Relaxed crystal structures

CaFeO3 (P21/c), relaxed in PBE0:
{"group": "P2_1/n", "cell": {"a": 5.296, "b": 5.339, "c": 7.484, "beta": 90.04}, "sites": [["Ca", "4e", 0.9926, 0.0371, 0.25], ["Fe", "2b", 0.5, 0, 0], ["Fe", "2c", 0, 0.5, 0], ["O", "4e", 0.2937, 0.7214, 0.9645], ["O", "4e", 0.222, 0.208, 0.9651], ["O", "4e", 0.0678, 0.4869, 0.2582]]}

BaFeO3 (P-3m1), relaxed in r2SCAN+U:
{"group": "P-3m1", "cell": {"a": 5.662, "c": 13.859}, "sites": [["Ba", "2c", 0, 0, 0.2486], ["Ba", "2d", "1/3", "2/3", 0.0889], ["Ba", "2d", "1/3", "2/3", 0.4092], ["Fe", "1a", 0, 0, 0], ["Fe", "1b", 0, 0, 0.5], ["Fe", "2d", "1/3", "2/3", 0.8432], ["Fe", "2d", "1/3", "2/3", 0.6531], ["O", "6i", 0.5195, 0.4805, 0.2444], ["O", "6i", 0.829, 0.171, 0.0821], ["O", "6i", 0.8344, 0.1656, 0.4191]]}

Na2La3Fe3O12 (P1), relaxed in r2SCAN+U:
{"group": "P1", "cell": {"a": 5.567, "b": 5.449, "c": 7.758, "alpha": 90.46, "beta": 89.52, "gamma": 89.92}, "sites": [["La", "1a", 0.992, 0.04, 0.26], ["La", "1a", -0.0117, 1.0077, 0.7492], ["La", "1a", 0.4967, 0.5457, 0.2696], ["Na", "1a", 0.4775, 0.5094, 0.7543], ["Na", "1a", 0.4876, 0.0285, 0.5173], ["Fe", "1a", 0.4887, 0.0276, 0.0046], ["Fe", "1a", -0.0115, 0.5243, -0.0006], ["Fe", "1a", -0.014, 0.523, 0.5099], ["O", "1a", 0.2345, 0.7694, 0.9706], ["O", "1a", 0.7349, 0.2853, 0.0538], ["O", "1a", 0.2156, 0.258, 0.9792], ["O", "1a", 0.7501, 0.785, 0.045], ["O", "1a", 0.1717, 0.251, 0.5242], ["O", "1a", 0.7909, 0.7882, 0.4754], ["O", "1a", 0.2379, 0.7234, 0.5384], ["O", "1a", 0.7363, 0.3192, 0.459], ["O", "1a", 0.0578, 0.5305, 0.2527], ["O", "1a", 0.9153, 0.5206, 0.7557], ["O", "1a", 0.4298, 1.0171, 0.2355], ["O", "1a", 0.5568, 0.0384, 0.7858]]}

NaLa2FeO6 (P21/c), relaxed in r2SCAN+U:
{"group": "P2_1/n", "cell": {"a": 5.548, "b": 5.718, "c": 7.89, "beta": 90.18}, "sites": [["La", "4e", 0.989, 0.052, 0.2488], ["Fe", "2b", 0.5, 0, 0], ["Na", "2c", 0, 0.5, 0], ["O", "4e", 0.3208, 0.7306, 0.9504], ["O", "4e", 0.2291, 0.1825, 0.9581], ["O", "4e", 0.0856, 0.4733, 0.2737]]}

NaLa3Fe2O9 (P3c1), relaxed in r2SCAN+U:
{"group": "P3c1", "cell": {"a": 5.625, "c": 13.425}, "sites": [["Na", "2a", 0, 0, 0], ["La", "2a", 0, 0, 0.2542], ["La", "2c", "2/3", "1/3", 0.075], ["La", "2b", "1/3", "2/3", 0.4169], ["Fe", "2b", "1/3", "2/3", 0.1636], ["Fe", "2c", "2/3", "1/3", 0.3302], ["O", "6d", 0.1057, 0.3633, 0.0876], ["O", "6d", 0.5642, 0.9918, 0.2454], ["O", "6d", 0.3518, 0.1, 0.406]]}

NaBa2Fe3O9 (P63/mmc), relaxed in r2SCAN+U:
{"group": "P6_3/mmc", "cell": {"a": 5.586, "c": 13.535}, "sites": [["Na", "2b", 0, 0, 0.25], ["Ba", "4f", "1/3", "2/3", 0.0958], ["Fe", "2a", 0, 0, 0], ["Fe", "4f", "1/3", "2/3", 0.8445], ["O", "6h", 0.5219, 0.0438, 0.25], ["O", "12k", 0.8283, 0.6566, 0.083]]}

NaYFe2O6 (P21), relaxed in r2SCAN+U:
{"group": "P2_1", "cell": {"a": 5.26, "b": 5.339, "c": 7.52, "beta": 89.9}, "sites": [["Y", "2a", 0.7393, 0.06, -0.0007], ["Na", "2a", 0.758, 0.9755, 0.4999], ["Fe", "2a", 0.2452, 0.0092, 0.7433], ["Fe", "2a", 0.751, 0.511, 0.7324], ["O", "2a", 0.055, 0.7125, 0.7257], ["O", "2a", 0.4607, 0.2896, 0.8047], ["O", "2a", 0.9532, 0.2043, 0.7268], ["O", "2a", 0.5314, 0.7961, 0.804], ["O", "2a", 0.8293, 0.4921, 0.0041], ["O", "2a", 0.676, 0.5293, 0.4886]]}
